Relaxed structures: P4/nmm LaOF(001) on P63/mmc WSe2(0001)

3 cells of LaOF(001) on 5 of WSe2(0001), with [110] along [1-100]; the film is strained by −0.4% and −4.2% in the plane and +2.0% along its normal. The learned potential PET-MAD placed the film on the substrate, for up to three pairs of terminations. DFT then relaxed up to 6 Å on each side of the interface, with the rest of the substrate held and the rest of the film rigid, and the same atoms of each slab alone.

The interface (24 F, 24 La, 24 O, 40 Se and 20 W atoms), relaxed in r2SCAN+rVV10:
132
Lattice="0 5.7146 0 -8.2483 -2.8573 0 0 0 61.44" pbc="T T F"
Se -6.592 -1.912 6.507
Se -8.242 0.946 6.507
Se -4.942 0.946 6.507
Se -1.643 0.946 6.507
Se -3.293 3.803 6.507
W -8.245 -0.959 8.17
W -4.945 -0.959 8.17
W -6.595 1.898 8.17
W -3.296 1.898 8.17
W -1.646 4.755 8.17
Se -6.595 -1.912 9.831
Se -8.245 0.945 9.831
Se -4.945 0.945 9.831
Se -1.646 0.945 9.831
Se -3.296 3.802 9.831
Se -4.949 -0.952 13.147
Se -6.599 1.905 13.147
Se -3.299 1.905 13.147
Se 0 1.905 13.147
Se -1.65 4.762 13.147
W -6.599 -1.905 14.813
W -4.949 0.952 14.813
W -1.65 0.952 14.813
W -3.299 3.81 14.813
W 0 3.81 14.813
Se -4.949 -0.952 16.479
Se -6.599 1.905 16.479
Se -3.299 1.905 16.479
Se 0 1.905 16.479
Se -1.65 4.762 16.479
Se -6.599 -1.905 19.688
Se -4.949 0.952 19.688
Se -1.65 0.952 19.688
Se -3.299 3.81 19.688
Se 0 3.81 19.688
W -4.949 -0.952 21.355
W -6.599 1.905 21.355
W -3.299 1.905 21.355
W 0 1.905 21.355
W -1.65 4.762 21.355
Se -6.599 -1.905 23.021
Se -4.949 0.952 23.021
Se -1.65 0.952 23.021
Se -3.299 3.81 23.021
Se 0 3.81 23.021
Se -8.232 -0.921 26.274
Se -4.931 -0.907 26.288
Se -6.576 1.943 26.281
Se -3.286 1.943 26.281
Se -1.63 4.793 26.274
W -6.585 -1.864 27.946
W -8.229 0.984 27.94
W -1.633 0.983 27.94
W -3.277 3.85 27.945
W -4.931 0.998 27.958
Se -8.245 -0.924 29.611
Se -4.931 -0.915 29.615
Se -6.592 1.951 29.607
Se -3.27 1.951 29.607
Se -1.617 4.791 29.61
F -7.124 0.311 32.128
F -2.697 0.316 32.127
F -4.913 2.546 32.343
La -4.91 -0.068 33.201
La -7.518 2.609 33.195
La -2.299 2.609 33.195
O -0.788 1.243 34.349
O -0.782 4.1 34.349
O -6.291 -1.576 34.467
O -3.527 4.139 34.466
O -6.281 1.296 34.596
O -3.537 1.296 34.596
La -7.692 -0.178 35.716
La -2.126 -0.178 35.715
La -4.909 2.746 35.818
F -6.283 -1.574 37.424
F -6.284 1.283 37.423
F -3.534 1.283 37.424
F -0.785 1.283 37.423
F -3.534 4.141 37.423
F -0.784 4.14 37.424
La -4.909 -0.146 39.091
La -7.658 2.712 39.091
La -2.159 2.712 39.091
O -6.283 -1.574 40.379
O -6.283 1.282 40.38
O -3.534 1.283 40.379
O -0.784 1.282 40.38
O -3.534 4.14 40.38
O -0.784 4.14 40.379
La -7.658 -0.146 41.668
La -2.159 -0.146 41.668
La -4.909 2.711 41.668
F -6.283 -1.574 43.335
F -6.284 1.283 43.334
F -3.534 1.283 43.335
F -0.785 1.283 43.334
F -3.534 4.141 43.334
F -0.784 4.14 43.335
La -4.909 -0.146 45.002
La -7.658 2.712 45.002
La -2.159 2.712 45.002
O -6.283 -1.574 46.289
O -6.283 1.282 46.291
O -3.534 1.283 46.289
O -0.784 1.282 46.291
O -3.534 4.14 46.291
O -0.784 4.14 46.289
La -7.658 -0.146 47.578
La -2.159 -0.146 47.578
La -4.909 2.711 47.578
F -6.283 -1.574 49.246
F -6.284 1.283 49.245
F -3.534 1.283 49.246
F -0.785 1.283 49.245
F -3.534 4.141 49.245
F -0.784 4.14 49.246
La -4.91 -0.144 50.926
La -7.66 2.713 50.926
La -2.161 2.713 50.926
O -6.28 1.287 52.109
O -0.781 1.287 52.109
O -3.531 4.144 52.109
O -6.282 -1.571 52.322
O -3.533 1.287 52.322
O -0.784 4.144 52.322
La -7.661 -0.145 53.525
La -2.162 -0.145 53.525
La -4.911 2.712 53.525
F -6.31 1.312 54.906
F -0.811 1.312 54.906
F -3.56 4.169 54.906

The strained slab of P4/nmm LaOF(001) alone (24 F, 24 La and 24 O atoms), relaxed in r2SCAN+rVV10:
72
Lattice="0 5.7146 0 -8.2483 -2.8573 0 0 0 36" pbc="T T F"
F -7.078 0.433 6.58
F -2.738 0.437 6.578
F -4.91 2.638 6.883
La -4.907 -0.015 7.708
La -7.502 2.64 7.723
La -2.31 2.64 7.724
O -0.789 1.281 8.869
O -0.776 4.139 8.869
O -6.29 -1.525 8.99
O -3.523 4.189 8.989
O -6.275 1.334 9.121
O -3.539 1.335 9.12
La -7.691 -0.137 10.242
La -2.123 -0.137 10.241
La -4.907 2.794 10.342
F -6.282 -1.529 11.948
F -6.282 1.329 11.947
F -3.532 1.329 11.948
F -0.783 1.329 11.947
F -3.533 4.186 11.947
F -0.783 4.186 11.948
La -4.907 -0.1 13.615
La -7.657 2.757 13.615
La -2.158 2.757 13.615
O -6.282 -1.529 14.903
O -6.281 1.328 14.904
O -3.532 1.329 14.903
O -0.783 1.328 14.904
O -3.532 4.185 14.904
O -0.783 4.186 14.903
La -7.657 -0.1 16.192
La -2.158 -0.1 16.192
La -4.907 2.757 16.192
F -6.282 -1.529 17.859
F -6.282 1.329 17.858
F -3.532 1.329 17.859
F -0.783 1.329 17.858
F -3.533 4.186 17.858
F -0.783 4.186 17.859
La -4.907 -0.1 19.526
La -7.657 2.757 19.526
La -2.158 2.757 19.526
O -6.282 -1.529 20.813
O -6.281 1.328 20.814
O -3.532 1.329 20.813
O -0.783 1.328 20.814
O -3.532 4.185 20.814
O -0.783 4.186 20.813
La -7.657 -0.1 22.102
La -2.158 -0.1 22.102
La -4.907 2.757 22.102
F -6.282 -1.529 23.77
F -6.282 1.329 23.769
F -3.532 1.329 23.77
F -0.783 1.329 23.769
F -3.533 4.186 23.769
F -0.783 4.186 23.77
La -4.909 -0.098 25.45
La -7.658 2.759 25.45
La -2.159 2.759 25.45
O -6.279 1.333 26.633
O -0.78 1.333 26.633
O -3.529 4.19 26.633
O -6.281 -1.525 26.845
O -3.532 1.333 26.845
O -0.782 4.19 26.845
La -7.659 -0.099 28.048
La -2.16 -0.099 28.048
La -4.91 2.758 28.048
F -6.308 1.358 29.43
F -0.809 1.358 29.43
F -3.559 4.215 29.43
